Relaxed structures: R-3m Ba3As2O8(0001) on R-3m Sr3V2O8(0001)

1 cell of Ba3As2O8(0001) on 1 of Sr3V2O8(0001), with [2-1-10] along [1-210]; the film is strained by −3.0% and −3.0% in the plane and +2.4% along its normal. The learned potential PET-MAD placed the film on the substrate, for up to three pairs of terminations. DFT then relaxed up to 6 Å on each side of the interface, with the rest of the substrate held and the rest of the film rigid, and the same atoms of each slab alone.

The interface (6 As, 9 Ba, 48 O, 9 Sr and 6 V atoms), relaxed in r2SCAN+rVV10:
78
Lattice="5.5787 0 0 -2.7894 4.8313 0 0 0 53.76" pbc="T T F"
Sr 5.482 0.011 6.925
O 2.416 0.122 7.166
O 4.235 2.178 7.354
O 1.511 2.726 7.554
V 2.739 1.606 7.937
O -2.598 4.674 9.205
Sr -0.165 3.414 9.342
O 2.885 1.289 9.611
V 5.573 0.002 10.883
O -0.07 1.635 11.378
O 1.397 3.991 11.415
O -1.423 4.078 11.55
Sr 2.789 1.61 12.022
Sr 0 3.221 13.443
O 1.395 0.806 14.041
O 4.183 0.806 14.041
O 2.789 3.22 14.041
V 0 0 14.626
O 0 3.221 15.853
Sr 2.789 1.61 16.088
O 0 0 16.324
V 0 3.221 17.551
O 2.789 0.001 18.136
O 1.395 2.415 18.136
O 4.183 2.415 18.136
Sr 0 0 18.734
Sr 2.789 1.61 20.154
O 0.017 1.628 20.691
O -1.409 4.002 20.758
O 1.385 4.052 20.806
V -0.007 3.211 21.336
O 2.665 1.464 22.546
Sr 0.061 0.121 22.79
O -0.067 3.064 23.025
V 2.771 1.602 24.231
O 2.964 3.222 24.744
O 4.075 0.657 24.803
O 1.323 0.975 24.883
Sr -0.021 3.225 25.433
Ba 2.766 4.823 27.005
O 2.751 0.019 27.548
O 1.404 2.418 27.549
O 4.147 2.383 27.527
As 2.769 1.607 28.132
O 5.572 0.002 29.642
Ba -0.028 3.213 29.735
O 2.785 1.613 29.819
As 2.771 4.828 31.325
O -0.028 1.576 31.924
O -1.436 4.044 31.924
O 1.404 4.029 31.914
Ba 2.77 1.606 32.5
Ba -0.019 3.217 34.18
O 4.144 0.679 34.775
O 1.281 0.882 34.775
O 2.888 3.258 34.776
As 2.771 4.827 35.392
O -0.017 3.217 36.83
Ba 2.77 1.605 36.958
O 2.771 4.827 37.086
As -0.018 3.216 38.523
O -1.319 2.331 39.138
O 1.398 2.533 39.141
O -0.136 4.784 39.141
Ba 2.77 4.827 39.735
Ba 2.77 1.607 41.415
O 0.098 1.647 42.012
O -1.435 3.9 42.01
O 1.281 4.103 42.01
As -0.018 3.217 42.61
O 2.778 1.603 44.036
Ba 2.77 4.827 44.215
O -0.016 3.216 44.3
As 2.772 1.605 45.732
O 1.406 0.826 46.346
O 2.776 3.177 46.347
O 4.129 0.814 46.353
Ba -0.015 3.217 46.828

The strained slab of R-3m Ba3As2O8(0001) alone (6 As, 9 Ba and 24 O atoms), relaxed in r2SCAN+rVV10:
39
Lattice="5.5787 0 0 -2.7894 4.8313 0 0 0 33.6" pbc="T T F"
Ba 2.772 4.825 6.952
O 2.768 0.034 7.393
O 1.413 2.394 7.398
O 4.134 2.388 7.397
As 2.772 1.604 8.014
Ba -0.018 3.218 9.545
O 2.773 4.821 9.47
O 2.773 1.599 9.707
As 2.772 4.825 11.161
O -0.025 1.576 11.746
O -1.433 4.042 11.749
O 1.407 4.028 11.748
Ba 2.772 1.605 12.336
Ba -0.017 3.216 14.016
O 4.146 0.677 14.611
O 1.283 0.88 14.611
O 2.89 3.256 14.613
As 2.773 4.825 15.229
O -0.015 3.216 16.666
Ba 2.772 1.604 16.795
O 2.773 4.826 16.923
As -0.016 3.215 18.36
O -1.317 2.33 18.975
O 1.4 2.531 18.977
O -0.134 4.783 18.978
Ba 2.772 4.826 19.572
Ba 2.773 1.605 21.252
O 0.1 1.646 21.848
O -1.433 3.898 21.847
O 1.283 4.101 21.846
As -0.016 3.215 22.446
O 2.78 1.601 23.872
O -0.014 3.215 24.136
Ba 2.772 4.826 24.052
As 2.774 1.604 25.568
O 1.408 0.825 26.182
O 4.131 0.813 26.189
O 2.778 3.176 26.183
Ba -0.012 3.216 26.665
